Relaxed structures from a DFT study of F2 adsorbed on amorphous HfO2 with 6.7 OH per nm²

They can include metastable forms and reference structures, such as a clean host or a free molecule. Learned potentials proposed many of the starting structures, and made any amorphous part.

A slab (F2H14Hf28O63), relaxed in r2SCAN+rVV10 with the first 49 atoms held:
107
Lattice="11.0452 0 0 -0.3012 10.8186 0 0 0 30" pbc="T T F"
H 3.936 6.808 5
O 4.146 7.473 5.655
H 0.503 1.544 6.021
H 2.618 3.776 6.006
O 1.034 0.885 6.479
O 1.971 3.436 6.627
H 6.892 8.544 6.691
O 1.544 9.102 6.869
O 9.528 8.735 7.066
Hf 3.057 7.979 7.209
H 4.377 10.627 7.22
O 2.018 6.307 7.3
O 4.565 9.685 7.311
O 6.901 8.257 7.61
Hf -0.088 9.996 7.559
O 10.165 4.413 7.75
Hf 2.333 1.742 7.914
O 4.261 1.958 7.916
Hf 1.026 4.792 7.981
H 6.879 6.044 7.958
O 9.872 0.572 8.287
O 6.962 5.309 8.578
O 7.571 2.533 8.751
Hf 8.725 8.243 8.782
O 1.72 0.124 8.932
Hf 5.617 9.168 9.042
O 1.548 3.061 9.13
Hf 8.717 4.309 9.109
O 3.958 7.954 9.117
Hf 5.618 2.347 9.356
O 9.403 6.454 9.389
O 10.53 9.066 9.431
O 5.564 0.263 9.567
Hf 8.797 1.012 9.78
O 7.66 9.826 9.836
O 0.983 5.385 9.872
O 5.046 4.194 9.951
O 6.887 7.56 9.973
O 9.74 2.813 10.215
Hf 6.206 5.764 10.69
O 1.466 8.172 10.661
Hf 0.733 10.249 10.7
Hf -0.152 6.857 10.828
Hf 0.517 3.438 10.92
O 7.726 4.499 10.956
O 4.279 2.079 11.061
O 6.846 1.814 11.203
Hf 3.387 7.977 11.179
O 5.192 9.052 11.168
O 9.967 0.141 11.262
O 0.977 1.46 11.337
O 4.168 6.121 11.333
O 2.816 10.186 11.536
Hf 5.192 0.329 11.617
O 10.317 5.043 11.612
O 9.37 8.085 11.74
Hf 7.34 8.699 11.735
Hf 4.027 4.006 11.784
O 2.09 3.807 12.146
O 6.715 6.877 12.468
O 6.684 10.465 12.497
Hf 7.484 3.123 12.638
O 5.776 4.224 12.628
O 0.48 9.857 12.752
O 0.364 6.923 12.944
Hf 10.793 1.044 12.99
O 8.867 1.708 13.234
O -0.067 3.133 13.241
O 2.966 8.154 13.258
O 4.424 0.33 13.463
Hf 10.247 5.162 13.594
Hf 10.053 8.568 13.656
Hf 2.353 10.188 13.687
O 8.296 4.69 13.802
O 7.934 8.754 13.788
O 3.285 5.106 13.873
H 5.779 4.847 13.972
Hf 7.915 0.134 14.149
O 1.594 1.196 14.059
O 6.606 1.867 14.152
Hf 1.896 3.27 14.168
Hf 2.12 6.618 14.349
O 3.899 2.808 14.363
Hf 7.392 6.672 14.378
O 9.627 10.493 14.375
O 9.436 6.843 14.614
O 0.805 5.031 14.777
O 5.873 5.31 14.875
O 0.97 8.61 14.922
Hf 4.967 1.31 15.174
O 3.225 10.569 15.645
O 6.245 10.646 15.689
Hf 4.192 4.678 15.887
O 6.62 7.744 15.867
H 6.157 9.709 15.964
O 3.064 6.472 16.06
O 2.351 3.599 16.234
F 0.719 8.842 16.323
H 3.321 9.875 16.328
H 6.009 7.39 16.523
O 5.083 2.791 16.64
H 1.683 4.136 16.675
H 3.494 7.559 16.73
F 3.874 8.41 17.181
H 5.467 2.922 17.512
O 4.896 5.243 17.642
H 4.613 6.022 18.127

A slab (F2H14Hf28O63), relaxed in r2SCAN+rVV10 with the first 49 atoms held:
107
Lattice="11.0452 0 0 -0.3012 10.8186 0 0 0 30" pbc="T T F"
H 3.936 6.808 5
O 4.146 7.473 5.655
H 0.503 1.544 6.021
H 2.618 3.776 6.006
O 1.034 0.885 6.479
O 1.971 3.436 6.627
H 6.892 8.544 6.691
O 1.544 9.102 6.869
O 9.528 8.735 7.066
Hf 3.057 7.979 7.209
H 4.377 10.627 7.22
O 2.018 6.307 7.3
O 4.565 9.685 7.311
O 6.901 8.257 7.61
Hf -0.088 9.996 7.559
O 10.165 4.413 7.75
Hf 2.333 1.742 7.914
O 4.261 1.958 7.916
Hf 1.026 4.792 7.981
H 6.879 6.044 7.958
O 9.872 0.572 8.287
O 6.962 5.309 8.578
O 7.571 2.533 8.751
Hf 8.725 8.243 8.782
O 1.72 0.124 8.932
Hf 5.617 9.168 9.042
O 1.548 3.061 9.13
Hf 8.717 4.309 9.109
O 3.958 7.954 9.117
Hf 5.618 2.347 9.356
O 9.403 6.454 9.389
O 10.53 9.066 9.431
O 5.564 0.263 9.567
Hf 8.797 1.012 9.78
O 7.66 9.826 9.836
O 0.983 5.385 9.872
O 5.046 4.194 9.951
O 6.887 7.56 9.973
O 9.74 2.813 10.215
Hf 6.206 5.764 10.69
O 1.466 8.172 10.661
Hf 0.733 10.249 10.7
Hf -0.152 6.857 10.828
Hf 0.517 3.438 10.92
O 7.726 4.499 10.956
O 4.279 2.079 11.061
O 6.846 1.814 11.203
Hf 3.387 7.977 11.179
O 5.192 9.052 11.168
O 9.964 0.15 11.241
O 0.983 1.49 11.348
O 4.183 6.122 11.419
O 2.804 10.211 11.531
Hf 5.154 0.305 11.625
O 10.313 5.045 11.612
Hf 4.043 3.942 11.809
O 9.387 8.076 11.759
Hf 7.37 8.695 11.752
O 2.078 3.978 12.181
O 6.719 6.888 12.505
O 6.655 10.454 12.521
Hf 7.485 3.163 12.606
O 5.804 4.254 12.632
O 0.429 9.88 12.709
O 0.379 6.933 12.945
Hf 10.741 1.033 12.965
O 8.825 1.692 13.218
O 2.896 8.184 13.189
O 10.945 3.127 13.253
O 4.389 0.289 13.519
Hf 10.299 5.172 13.583
Hf 10.129 8.593 13.723
Hf 2.243 10.127 13.725
O 8.353 4.687 13.774
O 7.99 8.78 13.788
O 3.856 2.722 13.86
O 1.514 1.134 14.04
H 4.471 6.621 13.974
Hf 7.919 0.124 14.152
O 6.583 1.902 14.181
Hf 1.783 3.176 14.176
O 3.713 4.159 14.241
H 5.981 4.641 14.405
Hf 7.451 6.665 14.402
O 9.625 10.53 14.397
Hf 1.878 6.96 14.537
O 9.489 6.833 14.646
O 0.966 5.07 14.658
O 3.895 6.497 14.735
O 0.961 8.685 14.92
Hf 5.003 1.266 15.156
O 6.124 5.21 15.191
O 6.191 10.636 15.678
O 3.136 10.658 15.686
O 6.653 7.836 15.799
H 6.137 9.668 15.889
F 2.031 3.007 16.111
Hf 4.271 5.09 16.323
O 4.783 2.874 16.459
O 2.443 6.272 16.5
H 6.188 7.383 16.539
H 2.581 10.58 16.467
H 1.824 5.859 17.11
H 4.235 2.773 17.255
O 5.379 6.256 17.477
F 3.515 4.411 18.017
H 5.081 6.367 18.383

A slab (F2H14Hf28O63), relaxed in r2SCAN+rVV10 with the first 49 atoms held:
107
Lattice="11.0452 0 0 -0.3012 10.8186 0 0 0 30" pbc="T T F"
H 3.936 6.808 5
O 4.146 7.473 5.655
H 0.503 1.544 6.021
H 2.618 3.776 6.006
O 1.034 0.885 6.479
O 1.971 3.436 6.627
H 6.892 8.544 6.691
O 1.544 9.102 6.869
O 9.528 8.735 7.066
Hf 3.057 7.979 7.209
H 4.377 10.627 7.22
O 2.018 6.307 7.3
O 4.565 9.685 7.311
O 6.901 8.257 7.61
Hf -0.088 9.996 7.559
O 10.165 4.413 7.75
Hf 2.333 1.742 7.914
O 4.261 1.958 7.916
Hf 1.026 4.792 7.981
H 6.879 6.044 7.958
O 9.872 0.572 8.287
O 6.962 5.309 8.578
O 7.571 2.533 8.751
Hf 8.725 8.243 8.782
O 1.72 0.124 8.932
Hf 5.617 9.168 9.042
O 1.548 3.061 9.13
Hf 8.717 4.309 9.109
O 3.958 7.954 9.117
Hf 5.618 2.347 9.356
O 9.403 6.454 9.389
O 10.53 9.066 9.431
O 5.564 0.263 9.567
Hf 8.797 1.012 9.78
O 7.66 9.826 9.836
O 0.983 5.385 9.872
O 5.046 4.194 9.951
O 6.887 7.56 9.973
O 9.74 2.813 10.215
Hf 6.206 5.764 10.69
O 1.466 8.172 10.661
Hf 0.733 10.249 10.7
Hf -0.152 6.857 10.828
Hf 0.517 3.438 10.92
O 7.726 4.499 10.956
O 4.279 2.079 11.061
O 6.846 1.814 11.203
Hf 3.387 7.977 11.179
O 5.192 9.052 11.168
O 9.974 0.14 11.259
O 0.975 1.458 11.337
O 4.164 6.122 11.321
O 2.816 10.182 11.537
Hf 5.195 0.334 11.612
O 10.326 5.04 11.617
O 9.358 8.079 11.724
Hf 7.326 8.691 11.737
Hf 4.016 4.016 11.764
O 2.092 3.767 12.15
O 6.701 6.867 12.465
O 6.683 10.466 12.491
Hf 7.49 3.128 12.634
O 5.766 4.203 12.61
O 0.473 9.873 12.77
Hf 10.797 1.055 12.995
O 0.367 6.922 12.955
O 8.868 1.718 13.21
O -0.057 3.141 13.274
O 2.997 8.152 13.279
O 4.425 0.372 13.454
Hf 10.273 5.168 13.603
Hf 10.025 8.559 13.64
Hf 2.365 10.197 13.677
O 8.314 4.694 13.792
O 3.291 5.085 13.836
O 7.911 8.738 13.791
H 5.779 4.808 13.94
Hf 7.911 0.142 14.139
O 1.615 1.211 14.057
O 6.623 1.87 14.18
Hf 1.92 3.28 14.193
O 9.598 10.504 14.347
Hf 2.187 6.6 14.371
Hf 7.394 6.648 14.378
O 3.93 2.825 14.463
O 9.441 6.845 14.622
O 0.837 5.044 14.792
O 5.895 5.253 14.849
O 0.815 8.958 14.841
Hf 4.983 1.276 15.19
O 3.261 10.529 15.63
O 6.261 10.617 15.694
Hf 4.261 4.628 15.924
O 6.634 7.646 15.912
F 1.161 8.017 15.938
O 3.208 6.401 16.046
H 6.17 9.682 15.976
O 2.366 3.626 16.271
H 3.369 9.812 16.294
H 6.04 7.25 16.565
O 5.072 2.689 16.731
H 1.71 4.199 16.683
H 3.596 7.536 16.755
F 3.873 8.434 17.152
H 5.396 2.665 17.632
O 5.098 5.334 17.57
H 5.824 5.014 18.106

A slab (F2H14Hf28O63), relaxed in r2SCAN+rVV10 with the first 49 atoms held:
107
Lattice="11.0452 0 0 -0.3012 10.8186 0 0 0 30" pbc="T T F"
H 3.936 6.808 5
O 4.146 7.473 5.655
H 0.503 1.544 6.021
H 2.618 3.776 6.006
O 1.034 0.885 6.479
O 1.971 3.436 6.627
H 6.892 8.544 6.691
O 1.544 9.102 6.869
O 9.528 8.735 7.066
Hf 3.057 7.979 7.209
H 4.377 10.627 7.22
O 2.018 6.307 7.3
O 4.565 9.685 7.311
O 6.901 8.257 7.61
Hf -0.088 9.996 7.559
O 10.165 4.413 7.75
Hf 2.333 1.742 7.914
O 4.261 1.958 7.916
Hf 1.026 4.792 7.981
H 6.879 6.044 7.958
O 9.872 0.572 8.287
O 6.962 5.309 8.578
O 7.571 2.533 8.751
Hf 8.725 8.243 8.782
O 1.72 0.124 8.932
Hf 5.617 9.168 9.042
O 1.548 3.061 9.13
Hf 8.717 4.309 9.109
O 3.958 7.954 9.117
Hf 5.618 2.347 9.356
O 9.403 6.454 9.389
O 10.53 9.066 9.431
O 5.564 0.263 9.567
Hf 8.797 1.012 9.78
O 7.66 9.826 9.836
O 0.983 5.385 9.872
O 5.046 4.194 9.951
O 6.887 7.56 9.973
O 9.74 2.813 10.215
Hf 6.206 5.764 10.69
O 1.466 8.172 10.661
Hf 0.733 10.249 10.7
Hf -0.152 6.857 10.828
Hf 0.517 3.438 10.92
O 7.726 4.499 10.956
O 4.279 2.079 11.061
O 6.846 1.814 11.203
Hf 3.387 7.977 11.179
O 5.192 9.052 11.168
O 9.964 0.188 11.268
O 0.982 1.519 11.382
O 4.151 6.131 11.36
Hf 5.159 0.309 11.643
O 10.282 5.024 11.62
O 2.778 10.186 11.558
Hf 7.385 8.719 11.74
Hf 4.014 3.926 11.783
O 9.428 8.091 11.797
O 2.048 4.04 12.209
O 6.748 6.933 12.457
O 6.684 10.488 12.493
Hf 7.408 3.17 12.614
O 5.766 4.381 12.581
O 0.425 9.899 12.718
Hf 10.751 1.072 13.011
O 0.432 6.789 12.974
O 3.012 8.096 13.246
O 8.839 1.789 13.267
O -0.013 3.199 13.407
O 4.45 0.13 13.532
O 3.891 2.761 13.599
Hf 10.172 5.126 13.605
Hf 2.259 10.1 13.74
O 8.25 4.735 13.819
Hf 10.136 8.633 13.756
O 7.938 8.818 13.817
O 1.57 1.132 14.037
H 5.655 5.065 13.968
O 6.496 1.953 14.059
Hf 1.991 3.17 14.144
Hf 7.843 0.214 14.156
Hf 7.417 6.804 14.389
Hf 1.944 6.917 14.431
O 9.584 10.563 14.389
O 2.929 5.075 14.614
O 9.461 6.868 14.579
O 5.756 5.591 14.825
O 0.954 8.653 14.872
Hf 4.735 1.518 15.002
O 0.421 5.312 15.313
O 6.427 0.102 15.695
O 3.136 10.635 15.677
F 2.961 2.422 15.895
O 0.864 4.043 15.885
O 6.806 7.793 15.997
O 3.251 7.099 16.064
H 5.991 10.036 16.07
H 6.217 3.41 16.193
Hf 4.269 5.171 16.215
O 5.267 3.248 16.251
H 2.785 0.011 16.359
H 3.512 7.905 16.516
H 1.521 4.32 16.602
H 6.352 7.296 16.702
F 2.765 4.623 17.427
O 5.364 6.03 17.626
H 5.18 6.3 18.525
